Relaxed structures: HfMnPd6

The amount of Cr in HfMnPd6 was varied, by putting it in place of one Mn atom in cells of 48 and 32 atoms. In each cell the atoms and the lattice relaxed.

Cr substituting for Mn in HfMnPd6 (P63/mmc), 16.7% Cr, spin-polarized, relaxed in PBEsol:
{"group": "P-62m", "cell": {"a": 9.594, "c": 8.993}, "sites": [["Cr", "1a", 0, 0, 0], ["Hf", "6i", 0, 0.6664, 0.2503], ["Mn", "2c", "1/3", "2/3", 0], ["Mn", "3g", 0, 0.3338, 0.5], ["Pd", "3f", 0, 0.498, 0], ["Pd", "3g", 0, 0.8352, 0.5], ["Pd", "6i", 0, 0.1659, 0.2494], ["Pd", "6j", 0.1642, 0.3318, 0], ["Pd", "6k", 0.1685, 0.6665, 0.5], ["Pd", "12l", 0.1666, 0.4997, 0.2498]]}

Cr substituting for Mn in HfMnPd6 (P63/mmc), 25% Cr, spin-polarized, relaxed in PBEsol:
{"group": "P-6m2", "cell": {"a": 5.539, "c": 17.982}, "sites": [["Cr", "1a", 0, 0, 0], ["Hf", "2i", "2/3", "1/3", 0.1253], ["Hf", "2i", "2/3", "1/3", 0.3748], ["Mn", "1b", 0, 0, 0.5], ["Mn", "2h", "1/3", "2/3", 0.2501], ["Pd", "3j", 0.0037, 0.5018, 0], ["Pd", "3k", 0.0033, 0.5017, 0.5], ["Pd", "6n", 0.1662, 0.3324, 0.1245], ["Pd", "6n", 0.1667, 0.3333, 0.3751], ["Pd", "6n", 0.3293, 0.1647, 0.2499]]}
